Relaxed point defects in ScPt7 (Fm-3m)

Each is one defect in a periodic cell, named by the atoms that it adds and removes. Nearby atoms may have rearranged, and its site needn't be the most stable one. Unless it was free, the lattice is the bulk crystal's, which may come from another functional.

One Sc vacancy (Pt42Sc5), relaxed in r2SCAN:
47
Lattice="7.924 3.962 -3.962 3.962 -7.924 -3.962 -7.924 3.962 -3.962" pbc="T T T"
Pt 2.004 -0.002 -9.929
Pt -2.004 -2.005 -7.926
Pt 1.99 -1.981 -7.929
Pt 5.939 -1.978 -7.927
Pt 9.922 -2 -7.924
Sc 0 -0.025 -7.949
Pt 3.964 0.002 -7.944
Pt 1.982 1.975 -7.933
Pt 0.002 3.982 -7.926
Pt -1.998 -3.962 -5.962
Pt -3.962 -2.004 -5.966
Pt 0 1.972 -5.952
Pt 0.005 5.965 -5.965
Pt 1.985 -3.965 -5.94
Pt 5.934 -3.967 -5.943
Pt -0.002 -1.984 -5.946
Pt 3.962 -1.972 -5.934
Pt 7.926 -1.984 -5.946
Pt -1.982 -0.009 -5.949
Pt 1.981 0 -5.943
Pt 5.944 0.009 -5.937
Pt -3.964 1.984 -5.94
Pt 3.964 1.984 -5.94
Pt -1.972 3.967 -5.943
Pt 1.977 3.965 -5.946
Pt 5.96 3.962 -5.924
Sc 0 -3.96 -3.96
Pt 3.96 -3.982 -3.96
Pt -1.981 -1.981 -3.962
Pt 1.98 -1.975 -3.953
Pt 5.943 -1.981 -3.962
Sc -3.962 -0.002 -3.964
Pt -5.96 2 -3.962
Pt -1.977 1.978 -3.959
Pt 1.972 1.981 -3.957
Pt 5.966 2.005 -3.96
Pt -3.978 3.963 -3.963
Sc 0 3.962 -3.962
Pt 3.978 3.961 -3.961
Pt -0.002 -0.002 -3.942
Sc 3.962 0.025 -3.937
Pt 1.981 -3.962 -1.981
Pt 0 -1.958 -1.958
Pt 1.958 0.002 -1.957
Pt -3.962 1.981 -1.981
Pt -0.005 1.959 -1.959
Pt 3.962 1.981 -1.981
